Relaxed structures from a DFT study of interstitial B at the Σ11 (113)[1-10] symmetric tilt grain boundary in fluorite NiSi2

They can include metastable forms and reference structures, such as a clean host or a free molecule. Learned potentials proposed many of the starting structures, and made any amorphous part.

A periodic cell (BNi42Si84), relaxed in r2SCAN with the first 21 atoms held:
127
Lattice="5.7128 -6.3158 0 5.7128 6.3158 0 0 0 23.3645" pbc="T T T"
Si 3.197 -3.366 0
Si 7.006 -3.366 0
Si 5.135 -1.866 0
Si 8.944 -1.866 0
Ni 1.745 0.496 0
Ni 5.553 0.496 0
Ni 9.362 0.496 0
Si 5.102 2.95 0
Si 7.039 4.45 0
Si 3.672 -0.09 1.33
Si 7.48 -0.09 1.33
Si 11.289 -0.09 1.33
Ni 3.865 -2.356 1.942
Ni 7.674 -2.356 1.942
Ni 5.769 3.96 1.942
Ni 3.865 -2.356 21.422
Ni 7.674 -2.356 21.422
Ni 5.769 3.96 21.422
Si 3.672 -0.09 22.034
Si 7.48 -0.09 22.034
Si 11.289 -0.09 22.034
Si 1.864 1.626 2.086
Si 5.676 1.626 2.087
Si 9.482 1.626 2.086
Si 5.743 -2.872 3.057
Si 3.839 3.447 3.06
Si 7.648 3.445 3.06
Ni 5.692 -5.224 3.347
Ni 3.789 1.092 3.346
Ni 7.603 1.092 3.352
Si 3.81 -1.176 3.857
Si 7.622 -1.174 3.853
Si 5.716 5.139 3.857
Si 1.892 0.547 4.565
Si 5.701 0.551 4.563
Si 9.513 0.553 4.577
Ni 1.914 -1.702 5.135
Ni 5.72 -1.701 5.136
Ni 9.531 -1.698 5.142
Si 5.698 -4.012 5.343
Si 3.8 2.305 5.34
Si 7.614 2.305 5.351
Si 3.816 -2.27 6.327
Si 7.626 -2.25 6.308
Si 5.726 4.056 6.326
Ni 1.893 1.744 6.529
Ni 5.706 1.745 6.528
Ni 9.52 1.742 6.553
Si 1.914 -0.514 7.098
Si 5.719 -0.503 7.091
Si 9.525 -0.509 7.109
Si 5.714 -5.092 7.818
Si 3.81 1.207 7.784
Si 7.611 1.217 7.816
Ni 3.816 -1.061 8.317
Ni 7.619 -1.05 8.338
Ni 5.732 5.281 8.319
Si 7.582 -3.382 8.547
Si 3.803 -3.42 8.645
Si 5.704 2.921 8.608
Si 1.939 -1.609 9.589
Si 5.698 -1.513 9.566
Si 9.571 -1.547 9.591
Ni 3.748 2.425 9.667
Ni 7.563 2.378 9.74
Ni 5.735 -3.943 9.788
Si 0.127 0.085 10.348
Si 3.873 0.154 10.344
Si 7.729 0.124 10.372
Si 2.101 2.255 11.121
Si 4.375 -4.43 11.695
Si 6.116 -2.642 11.679
Ni 2.048 -0.62 11.717
Ni 9.697 -0.456 11.704
Ni 5.78 -0.361 11.695
Si 6.229 1.937 11.698
Si 8.215 3.347 11.698
Si 4.311 3.387 11.681
B 1.942 1.314 12.819
Si 0.176 0.058 13.026
Si 3.834 0.108 13.032
Si 7.728 0.095 13.015
Ni 5.76 -3.985 13.581
Ni 7.545 2.314 13.648
Ni 3.658 2.319 13.653
Si 1.925 -1.716 13.817
Si 9.501 -1.659 13.771
Si 5.737 -1.575 13.809
Si 3.807 -3.48 14.711
Si 5.643 2.851 14.722
Si 7.574 -3.427 14.787
Ni 3.824 -1.124 15.031
Ni 5.698 5.217 15.01
Ni 7.613 -1.099 15.05
Si 5.684 -5.151 15.552
Si 3.809 1.149 15.574
Si 7.603 1.165 15.567
Si 1.901 -0.565 16.242
Si 5.71 -0.541 16.278
Si 9.517 -0.547 16.254
Ni 1.88 1.692 16.809
Ni 5.691 1.712 16.83
Ni 9.511 1.708 16.816
Si 3.816 -2.308 17.039
Si 5.713 4.017 17.027
Si 7.619 -2.303 17.059
Si 5.694 -4.04 18.015
Si 3.786 2.276 18.014
Si 7.603 2.282 18.005
Ni 1.908 -1.727 18.217
Ni 5.719 -1.732 18.232
Ni 9.526 -1.729 18.221
Si 1.888 0.521 18.796
Si 5.696 0.525 18.801
Si 9.508 0.524 18.792
Si 3.805 -1.192 19.5
Si 7.618 -1.188 19.507
Si 5.711 5.122 19.499
Ni 5.691 -5.237 20.013
Ni 3.784 1.079 20.014
Ni 7.599 1.082 20.009
Si 5.741 -2.888 20.31
Si 3.836 3.432 20.305
Si 7.644 3.432 20.301
Si 1.861 1.623 21.276
Si 5.672 1.623 21.273
Si 9.48 1.623 21.273

A periodic cell (BNi42Si84), relaxed in r2SCAN with the first 21 atoms held:
127
Lattice="5.7128 -6.3158 0 5.7128 6.3158 0 0 0 23.3645" pbc="T T T"
Si 3.197 -3.366 0
Si 7.006 -3.366 0
Si 5.135 -1.866 0
Si 8.944 -1.866 0
Ni 1.745 0.496 0
Ni 5.553 0.496 0
Ni 9.362 0.496 0
Si 5.102 2.95 0
Si 7.039 4.45 0
Si 3.672 -0.09 1.33
Si 7.48 -0.09 1.33
Si 11.289 -0.09 1.33
Ni 3.865 -2.356 1.942
Ni 7.674 -2.356 1.942
Ni 5.769 3.96 1.942
Ni 3.865 -2.356 21.422
Ni 7.674 -2.356 21.422
Ni 5.769 3.96 21.422
Si 3.672 -0.09 22.034
Si 7.48 -0.09 22.034
Si 11.289 -0.09 22.034
Si 1.852 1.624 2.084
Si 5.657 1.624 2.086
Si 9.467 1.622 2.087
Si 3.833 3.434 3.048
Si 5.733 -2.871 3.073
Si 7.642 3.439 3.066
Ni 5.679 -5.227 3.346
Ni 3.769 1.084 3.341
Ni 7.571 1.086 3.346
Si 3.785 -1.186 3.862
Si 7.58 -1.179 3.862
Si 5.699 5.135 3.857
Si 1.874 0.534 4.566
Si 5.672 0.536 4.569
Si 9.487 0.549 4.562
Ni 9.495 -1.708 5.112
Ni 1.891 -1.719 5.157
Ni 5.669 -1.705 5.171
Si 5.678 -4.022 5.348
Si 3.769 2.297 5.335
Si 7.565 2.286 5.347
Si 7.597 -2.276 6.302
Si 5.674 4.014 6.301
Si 3.78 -2.254 6.397
Ni 1.879 1.719 6.535
Ni 5.652 1.711 6.536
Ni 9.478 1.746 6.523
Si 1.864 -0.532 7.113
Si 9.479 -0.51 7.069
Si 5.633 -0.526 7.159
Si 5.667 -5.128 7.786
Si 7.574 1.198 7.791
Si 3.751 1.184 7.855
Ni 7.596 -1.052 8.287
Ni 5.643 5.237 8.266
Ni 3.711 -1.039 8.481
Si 3.746 -3.462 8.635
Si 7.551 -3.399 8.563
Si 5.63 2.876 8.603
Si 1.743 -1.691 9.562
Si 5.854 -1.7 9.59
Si 9.513 -1.601 9.564
Ni 5.666 -3.977 9.705
Ni 7.511 2.323 9.732
Ni 3.689 2.417 9.714
B 3.196 0.516 10.009
Si 0.099 0.089 10.293
Si 7.751 0.067 10.361
Si 3.998 -1.063 10.902
Si 8.427 3.3 11.575
Si 4.49 -4.551 11.691
Si 6.425 -3.029 11.697
Ni 9.713 -0.549 11.676
Ni 1.954 -0.342 11.654
Si 6.334 1.805 11.712
Si 2.563 1.875 11.666
Si 4.493 3.362 11.657
Ni 6.012 -0.63 11.804
Si 0.138 0.079 13.046
Si 7.838 0.09 13.042
Si 4.007 0.12 13.081
Ni 3.813 2.35 13.618
Ni 7.657 2.404 13.565
Ni 5.695 -3.99 13.651
Si 1.974 -1.598 13.737
Si 9.603 -1.643 13.776
Si 5.816 -1.69 13.856
Si 7.636 -3.435 14.738
Si 5.755 2.878 14.717
Si 3.832 -3.419 14.752
Ni 3.861 -1.074 15.04
Ni 5.765 5.214 15.045
Ni 7.699 -1.078 15.066
Si 7.659 1.205 15.513
Si 5.74 -5.149 15.564
Si 3.842 1.197 15.561
Si 1.948 -0.535 16.253
Si 5.767 -0.531 16.258
Si 9.581 -0.533 16.274
Ni 1.921 1.724 16.825
Ni 5.745 1.721 16.809
Ni 9.537 1.726 16.825
Si 3.843 -2.282 17.042
Si 5.753 4.024 17.04
Si 7.661 -2.288 17.051
Si 5.729 -4.021 18.014
Si 3.831 2.291 18.009
Si 7.633 2.291 18.014
Ni 1.938 -1.714 18.226
Ni 5.746 -1.714 18.224
Ni 9.563 -1.722 18.238
Si 1.909 0.535 18.794
Si 5.723 0.538 18.788
Si 9.525 0.535 18.793
Si 3.831 -1.182 19.504
Si 7.64 -1.184 19.503
Si 5.739 5.133 19.506
Ni 5.707 -5.23 20.014
Ni 3.807 1.087 20.01
Ni 7.613 1.084 20.017
Si 5.746 -2.877 20.303
Si 3.845 3.435 20.309
Si 7.651 3.437 20.303
Si 1.877 1.625 21.272
Si 5.684 1.626 21.274
Si 9.492 1.626 21.275

A slab (BNi42Si84), relaxed in r2SCAN with the first 21 atoms held:
127
Lattice="5.7128 -6.3158 0 5.7128 6.3158 0 0 0 35.05" pbc="T T F"
Ni 3.911 -2.376 16.39
Ni 7.72 -2.376 16.39
Ni 5.816 3.94 16.39
Si 3.719 -0.104 16.989
Si 7.528 -0.104 16.989
Si 5.624 6.212 16.989
Si 3.239 -3.394 18.323
Si 7.047 -3.394 18.323
Si 5.179 -1.893 18.329
Si 8.988 -1.893 18.329
Ni 1.791 0.472 18.328
Ni 5.599 0.472 18.328
Ni 9.408 0.472 18.328
Si 5.143 2.922 18.323
Si 7.084 4.423 18.329
Si 3.718 -0.099 19.673
Si 7.527 -0.099 19.673
Si 5.623 6.217 19.673
Ni 3.9 -2.373 20.252
Ni 7.709 -2.373 20.252
Ni 5.804 3.943 20.252
Si 5.752 -2.817 6.494
Si 3.848 3.499 6.494
Si 7.657 3.499 6.494
Ni 1.944 -0.485 6.907
Ni 5.753 -0.484 6.906
Ni 9.561 -0.484 6.906
Si 1.938 1.873 7.083
Si 5.747 1.873 7.082
Si 9.555 1.873 7.082
Si 5.753 -6.232 7.936
Si 3.85 0.084 7.937
Si 7.658 0.084 7.937
Ni 5.748 -3.96 8.574
Ni 3.844 2.356 8.574
Ni 7.652 2.356 8.574
Si 1.942 -1.662 8.809
Si 5.75 -1.662 8.809
Si 9.559 -1.662 8.808
Si 3.844 -3.407 9.693
Si 7.652 -3.407 9.693
Si 5.748 2.908 9.693
Ni 3.847 -1.092 10.036
Ni 7.656 -1.092 10.036
Ni 5.751 5.224 10.036
Si 5.743 -5.144 10.487
Si 3.839 1.172 10.487
Si 7.648 1.171 10.488
Si 1.943 -0.553 11.23
Si 5.751 -0.553 11.231
Si 9.559 -0.553 11.231
Ni 1.933 1.723 11.745
Ni 5.741 1.723 11.745
Ni 9.55 1.723 11.745
Si 3.852 -2.287 12.03
Si 7.66 -2.287 12.03
Si 5.756 4.029 12.03
Si 5.741 -4.033 12.956
Si 3.837 2.283 12.956
Si 7.646 2.283 12.956
Ni 1.947 -1.726 13.211
Ni 5.756 -1.726 13.213
Ni 9.564 -1.726 13.213
Si 1.933 0.532 13.732
Si 5.742 0.532 13.732
Si 9.55 0.532 13.732
Si 3.847 -1.198 14.478
Si 7.656 -1.198 14.478
Si 5.753 5.118 14.478
Ni 5.735 -5.24 14.959
Ni 3.831 1.075 14.958
Ni 7.639 1.074 14.959
Si 5.787 -2.893 15.27
Si 3.884 3.423 15.27
Si 7.692 3.423 15.269
Si 1.906 1.606 16.231
Si 5.714 1.607 16.231
Si 9.523 1.607 16.232
Si 1.899 1.612 20.42
Si 5.704 1.61 20.423
Si 9.518 1.611 20.424
Si 5.771 -2.892 21.37
Si 3.877 3.425 21.369
Si 7.678 3.426 21.396
Ni 5.734 -5.231 21.698
Ni 3.817 1.084 21.697
Ni 7.631 1.084 21.7
Si 3.818 -1.195 22.171
Si 7.644 -1.191 22.164
Si 5.758 5.121 22.168
Si 1.925 0.522 22.933
Si 5.728 0.541 22.928
Si 9.547 0.542 22.929
Ni 5.71 -1.721 23.41
Ni 9.585 -1.721 23.409
Ni 1.934 -1.73 23.47
Si 5.727 -4.023 23.699
Si 3.831 2.292 23.697
Si 7.635 2.282 23.714
Si 7.648 -2.303 24.501
Si 3.843 -2.28 24.664
Si 5.737 4.034 24.665
Ni 1.923 1.73 24.903
Ni 5.724 1.743 24.912
Ni 9.547 1.744 24.913
Si 5.695 -0.542 25.403
Si 9.596 -0.543 25.401
Si 1.931 -0.548 25.45
Si 5.719 -5.155 26.154
Si 3.843 1.164 26.155
Si 7.636 1.166 26.15
Ni 7.647 -1.1 26.381
Ni 3.837 -1.088 26.644
Ni 5.739 5.223 26.646
Si 7.641 -3.285 26.912
Si 3.848 -3.427 27.074
Si 5.72 2.886 27.075
Si 1.93 -1.785 27.932
Si 5.845 -1.618 27.854
Si 9.438 -1.621 27.858
Ni 5.839 -3.944 28.038
Ni 3.729 2.368 28.045
Ni 7.641 2.251 28.081
Si 7.642 -0.033 28.532
B 1.926 1.648 28.512
Si 0.546 0.17 28.618
Si 3.304 0.165 28.618

A slab (BNi42Si84), relaxed in r2SCAN with the first 21 atoms held:
127
Lattice="5.7128 -6.3158 0 5.7128 6.3158 0 0 0 35.05" pbc="T T F"
Ni 3.911 -2.376 16.39
Ni 7.72 -2.376 16.39
Ni 5.816 3.94 16.39
Si 3.719 -0.104 16.989
Si 7.528 -0.104 16.989
Si 5.624 6.212 16.989
Si 3.239 -3.394 18.323
Si 7.047 -3.394 18.323
Si 5.179 -1.893 18.329
Si 8.988 -1.893 18.329
Ni 1.791 0.472 18.328
Ni 5.599 0.472 18.328
Ni 9.408 0.472 18.328
Si 5.143 2.922 18.323
Si 7.084 4.423 18.329
Si 3.718 -0.099 19.673
Si 7.527 -0.099 19.673
Si 5.623 6.217 19.673
Ni 3.9 -2.373 20.252
Ni 7.709 -2.373 20.252
Ni 5.804 3.943 20.252
Si 5.747 -2.979 6.438
Si 5.745 2.746 6.469
Si 3.618 3.739 6.471
Si 7.873 3.737 6.467
Ni 5.751 -0.76 6.936
Ni 2.045 -0.355 6.953
Ni 9.453 -0.352 6.955
Si 1.954 1.924 7.077
Si 9.529 1.927 7.072
B 5.747 1.158 7.517
Si 5.75 -6.255 7.926
Si 3.953 0.1 7.977
Si 7.547 0.104 7.98
Ni 3.958 2.394 8.504
Ni 7.531 2.396 8.507
Ni 5.744 -4.012 8.603
Si 1.899 -1.623 8.816
Si 9.595 -1.622 8.816
Si 5.747 -1.769 8.868
Si 3.793 -3.423 9.656
Si 7.697 -3.424 9.657
Si 5.744 2.968 9.762
Ni 3.832 -1.1 10.023
Ni 7.663 -1.1 10.024
Ni 5.748 5.251 10.081
Si 5.74 -5.137 10.519
Si 3.852 1.183 10.454
Si 7.63 1.183 10.454
Si 5.747 -0.565 11.224
Si 1.95 -0.538 11.245
Si 9.545 -0.537 11.245
Ni 1.958 1.741 11.727
Ni 5.738 1.713 11.741
Ni 9.518 1.742 11.727
Si 3.84 -2.277 12.028
Si 7.666 -2.277 12.028
Si 5.753 4.033 12.057
Si 5.738 -4.029 12.932
Si 3.841 2.288 12.964
Si 7.636 2.288 12.964
Ni 1.943 -1.719 13.22
Ni 5.753 -1.728 13.207
Ni 9.563 -1.718 13.22
Si 1.94 0.542 13.725
Si 5.741 0.53 13.734
Si 9.541 0.543 13.725
Si 3.848 -1.197 14.48
Si 7.651 -1.198 14.48
Si 5.749 5.127 14.487
Ni 5.734 -5.23 14.942
Ni 3.831 1.077 14.963
Ni 7.636 1.077 14.962
Si 5.787 -2.888 15.266
Si 3.884 3.425 15.274
Si 7.691 3.425 15.274
Si 1.902 1.608 16.23
Si 5.713 1.608 16.235
Si 9.523 1.608 16.23
Si 1.895 1.613 20.426
Si 5.704 1.614 20.426
Si 9.513 1.614 20.426
Si 5.775 -2.887 21.382
Si 3.87 3.428 21.382
Si 7.679 3.428 21.382
Ni 5.723 -5.226 21.699
Ni 3.819 1.089 21.699
Ni 7.628 1.089 21.698
Si 3.832 -1.188 22.165
Si 7.641 -1.188 22.165
Si 5.737 5.128 22.164
Si 1.921 0.549 22.939
Si 5.729 0.549 22.939
Si 9.538 0.549 22.939
Ni 1.93 -1.716 23.414
Ni 5.738 -1.716 23.414
Ni 9.547 -1.716 23.413
Si 5.727 -4.016 23.712
Si 3.822 2.3 23.712
Si 7.631 2.3 23.711
Si 3.834 -2.265 24.616
Si 7.643 -2.265 24.616
Si 5.738 4.051 24.617
Ni 1.918 1.76 24.918
Ni 5.727 1.76 24.918
Ni 9.535 1.76 24.918
Si 1.93 -0.529 25.398
Si 5.738 -0.529 25.398
Si 9.547 -0.529 25.398
Si 5.728 -5.103 26.185
Si 3.824 1.212 26.185
Si 7.632 1.212 26.185
Ni 3.834 -1.062 26.528
Ni 7.643 -1.062 26.528
Ni 5.738 5.254 26.528
Si 3.832 -3.352 27.045
Si 7.641 -3.352 27.044
Si 5.736 2.963 27.044
Si 1.925 -1.544 27.978
Si 5.734 -1.543 27.978
Si 9.542 -1.544 27.978
Ni 5.736 -3.906 28.075
Ni 3.832 2.409 28.075
Ni 7.64 2.409 28.075
Si 5.739 -6.202 28.563
Si 3.835 0.114 28.563
Si 7.644 0.114 28.563

A slab (BNi42Si84), relaxed in r2SCAN with the first 21 atoms held:
127
Lattice="5.7128 -6.3158 0 5.7128 6.3158 0 0 0 35.05" pbc="T T F"
Ni 3.911 -2.376 16.39
Ni 7.72 -2.376 16.39
Ni 5.816 3.94 16.39
Si 3.719 -0.104 16.989
Si 7.528 -0.104 16.989
Si 5.624 6.212 16.989
Si 3.239 -3.394 18.323
Si 7.047 -3.394 18.323
Si 5.179 -1.893 18.329
Si 8.988 -1.893 18.329
Ni 1.791 0.472 18.328
Ni 5.599 0.472 18.328
Ni 9.408 0.472 18.328
Si 5.143 2.922 18.323
Si 7.084 4.423 18.329
Si 3.718 -0.099 19.673
Si 7.527 -0.099 19.673
Si 5.623 6.217 19.673
Ni 3.9 -2.373 20.252
Ni 7.709 -2.373 20.252
Ni 5.804 3.943 20.252
Si 5.751 -2.815 6.496
Si 3.847 3.501 6.496
Si 7.656 3.502 6.495
Ni 1.943 -0.482 6.909
Ni 5.752 -0.482 6.909
Ni 9.56 -0.482 6.909
Si 1.937 1.876 7.084
Si 5.745 1.876 7.084
Si 9.554 1.875 7.084
Si 5.752 -6.229 7.939
Si 3.848 0.086 7.939
Si 7.657 0.086 7.939
Ni 5.747 -3.957 8.575
Ni 3.842 2.359 8.575
Ni 7.651 2.359 8.575
Si 1.941 -1.66 8.81
Si 5.75 -1.66 8.811
Si 9.558 -1.66 8.811
Si 3.843 -3.405 9.694
Si 7.651 -3.405 9.695
Si 5.747 2.911 9.694
Ni 3.846 -1.09 10.037
Ni 7.655 -1.09 10.037
Ni 5.751 5.226 10.037
Si 5.743 -5.142 10.489
Si 3.839 1.173 10.489
Si 7.647 1.173 10.488
Si 1.942 -0.551 11.232
Si 5.75 -0.551 11.232
Si 9.559 -0.551 11.232
Ni 1.932 1.724 11.746
Ni 5.741 1.725 11.745
Ni 9.549 1.724 11.745
Si 3.851 -2.286 12.031
Si 7.66 -2.286 12.031
Si 5.756 4.031 12.031
Si 5.74 -4.032 12.957
Si 3.837 2.284 12.957
Si 7.645 2.284 12.957
Ni 1.947 -1.725 13.214
Ni 5.755 -1.725 13.212
Ni 9.564 -1.725 13.213
Si 1.933 0.533 13.733
Si 5.741 0.533 13.732
Si 9.549 0.533 13.732
Si 3.848 -1.197 14.479
Si 7.656 -1.197 14.479
Si 5.751 5.119 14.479
Ni 5.734 -5.24 14.96
Ni 3.831 1.076 14.96
Ni 7.639 1.076 14.959
Si 5.787 -2.892 15.27
Si 3.883 3.423 15.27
Si 7.692 3.423 15.271
Si 1.905 1.607 16.232
Si 5.714 1.607 16.233
Si 9.522 1.607 16.232
Si 1.893 1.611 20.42
Si 5.701 1.613 20.425
Si 9.503 1.611 20.424
Si 5.775 -2.877 21.402
Si 3.869 3.432 21.381
Si 7.684 3.417 21.366
Ni 5.714 -5.224 21.69
Ni 3.817 1.093 21.698
Ni 7.616 1.079 21.7
Si 3.858 -1.188 22.168
Si 7.638 -1.196 22.175
Si 5.738 5.13 22.161
Si 1.915 0.548 22.92
Si 5.721 0.538 22.94
Si 9.532 0.55 22.927
Ni 1.959 -1.723 23.383
Ni 9.545 -1.711 23.427
Ni 5.752 -1.712 23.477
Si 5.707 -4.021 23.701
Si 3.822 2.298 23.708
Si 7.621 2.294 23.702
Si 5.775 4.011 24.541
Si 3.826 -2.251 24.649
Si 7.661 -2.258 24.67
Ni 5.727 1.72 24.929
Ni 1.902 1.767 24.892
Ni 9.504 1.757 24.916
Si 1.976 -0.514 25.355
Si 9.536 -0.541 25.412
Si 5.786 -0.557 25.482
Si 5.7 -5.116 26.138
Si 7.632 1.154 26.213
Si 3.796 1.261 26.186
Ni 5.8 5.258 26.412
Ni 3.831 -1.017 26.6
Ni 7.739 -1.145 26.705
Si 7.455 -3.455 27.027
Si 3.706 -3.347 27.025
Si 5.658 3.006 26.986
B 9.909 -1.609 27.429
Si 1.843 -1.553 27.979
Si 5.655 -1.616 27.975
Ni 3.703 2.605 28.031
Ni 5.546 -4.007 28.072
Ni 7.518 2.406 28.061
Si 11.192 -0.043 28.478
Si 3.696 0.274 28.556
Si 7.21 0.166 28.682
Si 8.721 -1.677 28.992

A slab (BNi42Si84), relaxed in r2SCAN with the first 21 atoms held:
127
Lattice="5.7128 -6.3158 0 5.7128 6.3158 0 0 0 35.05" pbc="T T F"
Ni 3.911 -2.376 16.39
Ni 7.72 -2.376 16.39
Ni 5.816 3.94 16.39
Si 3.719 -0.104 16.989
Si 7.528 -0.104 16.989
Si 5.624 6.212 16.989
Si 3.239 -3.394 18.323
Si 7.047 -3.394 18.323
Si 5.179 -1.893 18.329
Si 8.988 -1.893 18.329
Ni 1.791 0.472 18.328
Ni 5.599 0.472 18.328
Ni 9.408 0.472 18.328
Si 5.143 2.922 18.323
Si 7.084 4.423 18.329
Si 3.718 -0.099 19.673
Si 7.527 -0.099 19.673
Si 5.623 6.217 19.673
Ni 3.9 -2.373 20.252
Ni 7.709 -2.373 20.252
Ni 5.804 3.943 20.252
Si 5.751 -2.816 6.495
Si 3.846 3.5 6.495
Si 7.655 3.5 6.496
Ni 1.943 -0.483 6.908
Ni 5.751 -0.483 6.907
Ni 9.56 -0.483 6.907
Si 1.937 1.874 7.083
Si 5.745 1.874 7.083
Si 9.554 1.874 7.083
Si 5.752 -6.231 7.938
Si 3.848 0.085 7.938
Si 7.656 0.085 7.938
Ni 5.746 -3.959 8.575
Ni 3.842 2.357 8.574
Ni 7.651 2.357 8.575
Si 1.94 -1.661 8.81
Si 5.749 -1.661 8.81
Si 9.557 -1.661 8.81
Si 3.842 -3.407 9.694
Si 7.651 -3.406 9.694
Si 5.747 2.909 9.694
Ni 3.846 -1.091 10.037
Ni 7.654 -1.091 10.037
Ni 5.75 5.225 10.037
Si 5.743 -5.144 10.488
Si 3.838 1.172 10.488
Si 7.647 1.172 10.488
Si 1.941 -0.552 11.231
Si 5.75 -0.552 11.231
Si 9.558 -0.553 11.231
Ni 1.932 1.723 11.745
Ni 5.74 1.723 11.745
Ni 9.549 1.723 11.746
Si 3.851 -2.287 12.03
Si 7.66 -2.286 12.03
Si 5.755 4.029 12.03
Si 5.741 -4.033 12.956
Si 3.836 2.283 12.956
Si 7.644 2.283 12.956
Ni 1.946 -1.726 13.212
Ni 5.755 -1.726 13.212
Ni 9.564 -1.726 13.213
Si 1.933 0.532 13.732
Si 5.741 0.532 13.732
Si 9.55 0.532 13.734
Si 3.847 -1.198 14.478
Si 7.655 -1.197 14.478
Si 5.752 5.118 14.478
Ni 5.736 -5.241 14.959
Ni 3.831 1.076 14.959
Ni 7.639 1.075 14.959
Si 5.787 -2.893 15.27
Si 3.883 3.423 15.271
Si 7.692 3.423 15.27
Si 1.906 1.607 16.232
Si 5.714 1.607 16.232
Si 9.523 1.606 16.232
Si 1.895 1.612 20.422
Si 5.709 1.612 20.422
Si 9.512 1.61 20.42
Si 5.769 -2.885 21.394
Si 3.873 3.435 21.369
Si 7.684 3.432 21.393
Ni 5.725 -5.229 21.697
Ni 3.821 1.091 21.687
Ni 7.63 1.086 21.698
Si 3.832 -1.189 22.163
Si 7.625 -1.19 22.172
Si 5.754 5.126 22.171
Si 1.925 0.539 22.92
Si 5.73 0.54 22.92
Si 9.54 0.562 22.946
Ni 1.959 -1.718 23.449
Ni 5.71 -1.717 23.448
Ni 9.548 -1.703 23.407
Si 5.719 -4.025 23.708
Si 3.823 2.314 23.672
Si 7.638 2.291 23.708
Si 7.641 -2.274 24.593
Si 5.742 4.041 24.594
Si 3.835 -2.235 24.728
Ni 1.928 1.745 24.888
Ni 5.716 1.746 24.889
Ni 9.536 1.77 24.951
Si 1.955 -0.534 25.427
Si 5.708 -0.533 25.426
Si 9.545 -0.534 25.396
Si 3.825 1.247 26.113
Si 5.749 -5.141 26.168
Si 7.614 1.175 26.168
Ni 7.621 -1.084 26.502
Ni 5.756 5.231 26.505
Ni 3.831 -1.002 26.745
Si 7.6 -3.371 26.99
Si 5.77 2.945 26.994
Si 3.827 -3.402 27.082
Si 1.833 -1.68 28.014
Si 5.819 -1.676 28.013
Si 9.539 -1.481 27.993
Ni 3.828 2.512 27.979
Ni 5.759 -4.002 28.071
B 3.831 0.6 28.062
Ni 7.609 2.312 28.073
Si 5.737 -6.267 28.582
Si 7.627 0.046 28.581
Si 3.825 -0.919 29.27

A slab (BNi42Si84), relaxed in r2SCAN with the first 21 atoms held:
127
Lattice="5.7128 -6.3158 0 5.7128 6.3158 0 0 0 35.05" pbc="T T F"
Ni 3.911 -2.376 16.39
Ni 7.72 -2.376 16.39
Ni 5.816 3.94 16.39
Si 3.719 -0.104 16.989
Si 7.528 -0.104 16.989
Si 5.624 6.212 16.989
Si 3.239 -3.394 18.323
Si 7.047 -3.394 18.323
Si 5.179 -1.893 18.329
Si 8.988 -1.893 18.329
Ni 1.791 0.472 18.328
Ni 5.599 0.472 18.328
Ni 9.408 0.472 18.328
Si 5.143 2.922 18.323
Si 7.084 4.423 18.329
Si 3.718 -0.099 19.673
Si 7.527 -0.099 19.673
Si 5.623 6.217 19.673
Ni 3.9 -2.373 20.252
Ni 7.709 -2.373 20.252
Ni 5.804 3.943 20.252
Si 6.256 -2.735 6.421
Si 3.328 3.576 6.422
B 7.649 -1.254 6.507
Si 7.65 3.391 6.535
Ni 1.942 -0.619 6.903
Ni 5.853 -0.502 6.947
Ni 9.449 -0.507 6.941
Si 1.938 1.655 7.135
Si 5.83 1.816 7.216
Si 9.465 1.814 7.214
Si 5.728 -6.294 7.901
Si 3.863 0.026 7.904
Si 7.652 0.161 8.086
Ni 5.75 -3.974 8.464
Ni 3.837 2.345 8.469
Ni 7.651 2.333 8.702
Si 1.942 -1.694 8.841
Si 5.742 -1.7 8.84
Si 9.567 -1.698 8.839
Si 7.649 -3.409 9.649
Si 3.884 -3.41 9.685
Si 5.705 2.906 9.685
Ni 3.854 -1.097 10.039
Ni 5.745 5.218 10.039
Ni 7.656 -1.11 10.071
Si 5.743 -5.149 10.439
Si 3.838 1.167 10.441
Si 7.648 1.149 10.591
Si 1.943 -0.559 11.226
Si 5.743 -0.554 11.249
Si 9.568 -0.554 11.248
Ni 1.932 1.72 11.696
Ni 5.709 1.724 11.745
Ni 9.582 1.725 11.744
Si 3.859 -2.288 12.036
Si 7.659 -2.306 12.045
Si 5.748 4.027 12.036
Si 7.645 2.284 12.949
Si 5.757 -4.031 12.953
Si 3.821 2.284 12.952
Ni 1.947 -1.731 13.204
Ni 5.757 -1.727 13.221
Ni 9.562 -1.727 13.22
Si 1.934 0.528 13.713
Si 5.731 0.532 13.738
Si 9.561 0.532 13.738
Si 3.846 -1.2 14.48
Si 7.656 -1.195 14.484
Si 5.755 5.114 14.48
Ni 7.64 1.083 14.948
Ni 5.747 -5.242 14.954
Ni 3.82 1.076 14.954
Si 5.789 -2.895 15.274
Si 3.882 3.422 15.273
Si 7.692 3.43 15.271
Si 1.906 1.606 16.237
Si 5.712 1.608 16.229
Si 9.526 1.609 16.229
Si 1.895 1.614 20.426
Si 5.703 1.614 20.426
Si 9.513 1.614 20.426
Si 5.775 -2.888 21.382
Si 3.871 3.428 21.382
Si 7.679 3.429 21.382
Ni 5.723 -5.227 21.699
Ni 3.818 1.089 21.699
Ni 7.627 1.089 21.698
Si 3.832 -1.188 22.165
Si 7.641 -1.188 22.164
Si 5.736 5.128 22.165
Si 1.921 0.549 22.94
Si 5.729 0.549 22.939
Si 9.538 0.549 22.94
Ni 1.93 -1.716 23.414
Ni 5.738 -1.716 23.413
Ni 9.547 -1.716 23.413
Si 5.726 -4.016 23.712
Si 3.822 2.3 23.711
Si 7.631 2.3 23.711
Si 3.834 -2.265 24.617
Si 7.642 -2.265 24.617
Si 5.738 4.051 24.617
Ni 1.918 1.76 24.918
Ni 5.726 1.76 24.918
Ni 9.535 1.76 24.918
Si 1.93 -0.529 25.398
Si 5.738 -0.529 25.398
Si 9.547 -0.529 25.399
Si 5.728 -5.103 26.185
Si 3.824 1.212 26.185
Si 7.633 1.213 26.185
Ni 3.834 -1.062 26.529
Ni 7.642 -1.062 26.528
Ni 5.738 5.254 26.528
Si 3.832 -3.353 27.045
Si 7.64 -3.353 27.045
Si 5.736 2.963 27.045
Si 1.925 -1.544 27.978
Si 5.734 -1.544 27.978
Si 9.543 -1.543 27.978
Ni 5.735 -3.907 28.075
Ni 3.831 2.409 28.075
Ni 7.64 2.409 28.076
Si 5.741 -6.202 28.563
Si 3.837 0.114 28.563
Si 7.644 0.114 28.563
